Relaxed point defects in NiGe (Pnma)

Each is one defect in a periodic cell, named by the atoms that it adds and removes. Nearby atoms may have rearranged, and its site needn't be the most stable one. Unless it was free, the lattice is the bulk crystal's, which may come from another functional.

Bi in place of one Ge atom (BiGe31Ni32), relaxed in r2SCAN:
64
Lattice="5.3173 -6.8864 5.8069 -5.3173 -6.8864 5.8069 -5.3173 -6.8864 -5.8069" pbc="T T T"
Ge -4.309 -9.475 -2.404
Bi -4.26 -6.026 -2.361
Ni -8.007 -11.204 -1.821
Ni -2.688 -11.179 -1.793
Ni -2.591 -7.881 -1.737
Ni -2.591 -4.17 -1.737
Ni -5.34 -11.182 -1.124
Ni -5.42 -7.87 -1.037
Ge -6.922 -12.912 -0.564
Ge -1.687 -12.912 -0.527
Ge -7.011 -9.514 -0.482
Ge -1.609 -9.524 -0.453
Ge -1.623 -6.026 -0.499
Ge -1.609 -2.527 -0.453
Ge -3.675 -11.179 0.499
Ge -3.677 -7.76 0.507
Ni -0.029 -12.912 1.048
Ni -5.272 -12.912 1.11
Ni -5.301 -9.475 1.114
Ni 0.053 -9.491 1.135
Ni 0.033 -6.026 1.121
Ni 0.053 -2.56 1.135
Ni -7.832 -12.912 1.642
Ni -2.651 -12.912 1.78
Ni -2.64 -9.449 1.798
Ni -2.633 -6.026 1.772
Ge -1.081 -14.662 2.383
Ge -6.302 -14.64 2.404
Ge -6.302 -11.184 2.404
Ge -1.081 -11.162 2.383
Ge -1.002 -7.747 2.393
Ge -1.002 -4.305 2.393
Ge -4.316 -16.365 3.402
Ge -4.303 -12.912 3.408
Ge -4.316 -9.459 3.402
Ge 1.008 -9.462 3.403
Ge -4.311 -6.026 3.376
Ge 1.015 -6.026 3.405
Ni -2.703 -14.638 4.038
Ni -2.703 -11.186 4.038
Ni 2.63 -7.759 4.014
Ni -2.689 -7.734 3.986
Ni -5.347 -18.101 4.679
Ni -5.327 -14.636 4.696
Ni -5.327 -11.188 4.696
Ni -0.022 -7.755 4.683
Ni -5.347 -7.723 4.679
Ni -0.103 -11.068 4.77
Ge -1.669 -12.912 5.33
Ge -1.694 -9.423 5.325
Ge -3.668 -18.091 6.27
Ge -3.673 -14.637 6.324
Ge -3.673 -11.187 6.324
Ge 1.64 -11.177 6.314
Ge 1.642 -7.759 6.306
Ge -3.668 -7.733 6.27
Ni 0.02 -12.912 6.918
Ni 0.017 -9.462 6.921
Ni -2.633 -16.372 7.598
Ni -2.633 -12.912 7.605
Ni -2.633 -9.452 7.598
Ni 2.677 -9.488 7.605
Ge -1.017 -14.638 8.205
Ge -1.017 -11.187 8.205
